Relaxed structures: CoAl on BP(001)

The contact is strained to fit the semiconductor's face, in one or more orientations, and the learned potential PET-MAD chose the terminations. DFT then relaxed each cell, with the semiconductor's middle held.

A periodic cell with two interfaces (Al25B44Co20P48), relaxed in r2SCAN:
137
Lattice="6.4092 0 0 0 6.4092 0 1.2806 0.6402 40.6927" pbc="T T T"
B 0 0 0
B 3.205 0 0
B 0 3.205 0
B 3.205 3.205 0
P 3.205 1.602 1.133
P 6.409 1.602 1.133
P 3.205 4.807 1.133
P 6.409 4.807 1.133
B 1.602 1.602 2.266
B 4.807 1.602 2.266
B 1.602 4.807 2.266
B 4.807 4.807 2.266
P 1.602 3.205 3.399
P 4.807 3.205 3.399
P 1.602 6.409 3.399
P 4.807 6.409 3.399
B 3.205 3.204 4.535
B 6.409 3.204 4.541
B 3.204 6.409 4.53
B 6.409 6.409 4.542
P 3.203 1.597 5.667
P 6.409 1.603 5.683
P 3.205 4.811 5.667
P 6.408 4.806 5.683
B 1.613 1.591 6.814
B 4.794 1.606 6.81
B 1.614 4.802 6.81
B 4.795 4.816 6.814
P 1.623 3.197 7.942
P 4.785 3.211 7.942
P 1.61 6.395 7.958
P 4.797 6.422 7.958
B 6.408 3.204 9.015
B 3.204 3.204 9.136
B 3.204 6.408 9.118
B 6.408 6.408 9.08
P 6.427 1.649 10.167
P 6.389 4.758 10.167
P 3.207 1.585 10.285
P 3.2 4.822 10.285
B 4.876 1.556 11.354
B 1.566 1.705 11.39
B 4.841 4.702 11.391
B 1.53 4.851 11.355
P 5.268 6.324 12.404
P 1.139 6.493 12.404
P 4.825 3.041 12.575
P 1.58 3.365 12.574
Al 6.409 3.203 14.592
Al 3.885 1.998 14.726
Al 2.524 4.407 14.726
Al 1.32 0.577 14.76
Al 5.089 5.828 14.76
Co 5.789 1.312 16.093
Co 1.932 2.525 16.126
Co 4.477 3.879 16.126
Co 0.619 5.093 16.092
Co 3.204 6.407 16.105
Al 1.28 0.626 17.546
Al 3.854 1.928 17.543
Al 6.41 3.202 17.531
Al 2.555 4.477 17.542
Al 5.129 5.779 17.546
Co 5.77 1.282 18.947
Co 0.639 5.122 18.943
Co 3.204 6.407 18.947
Co 1.923 2.557 18.952
Co 4.487 3.848 18.954
Al 6.411 3.202 20.349
Al 2.562 4.484 20.35
Al 5.125 5.768 20.35
Al 1.282 0.637 20.35
Al 3.848 1.922 20.35
Co 1.929 2.56 21.747
Co 7.046 5.126 21.743
Co 5.772 1.279 21.753
Co 4.487 3.844 21.756
Co 3.202 6.408 21.754
Al 1.282 0.638 23.166
Al 3.859 1.919 23.152
Al 6.417 3.194 23.156
Al 2.556 4.492 23.156
Al 5.115 5.768 23.152
Co 5.801 1.259 24.604
Co 1.96 2.571 24.571
Co 4.487 3.844 24.594
Co 7.015 5.116 24.571
Co 3.173 6.428 24.605
Al 3.908 1.959 25.936
Al 5.066 5.729 25.937
Al 6.487 3.163 25.971
Al 2.487 4.524 25.971
Al 1.282 0.639 26.105
P 1.121 2.223 28.119
P 1.444 5.465 28.12
P 4.403 1.78 28.29
P 4.571 5.909 28.291
B 2.781 2.208 29.303
B 6.044 2.172 29.339
B 2.93 5.518 29.339
B 6.193 5.482 29.303
P 2.9 3.848 30.409
P 6.073 3.841 30.409
P 6.137 0.622 30.526
P 2.836 0.659 30.526
B 4.487 0.64 31.613
B 1.282 3.845 31.558
B 4.486 3.845 31.576
B 1.282 0.64 31.678
P 4.5 2.251 32.735
P 4.473 5.439 32.735
P 1.289 2.264 32.751
P 1.275 5.426 32.751
B 2.894 2.254 33.879
B 6.093 2.255 33.883
B 2.88 5.434 33.884
B 6.078 5.436 33.879
P 2.883 0.641 35.01
P 6.089 0.64 35.01
P 2.888 3.844 35.026
P 6.084 3.846 35.026
B 1.281 0.64 36.152
B 4.486 0.64 36.15
B 1.281 3.845 36.158
B 4.486 3.845 36.163
P 1.281 2.242 37.294
P 4.485 2.242 37.294
P 1.281 5.447 37.294
P 4.485 5.447 37.294
B 2.883 2.242 38.427
B 6.087 2.242 38.427
B 2.883 5.447 38.427
B 6.087 5.447 38.427
P 2.883 0.64 39.56
P 6.087 0.64 39.56
P 2.883 3.845 39.56
P 6.087 3.845 39.56
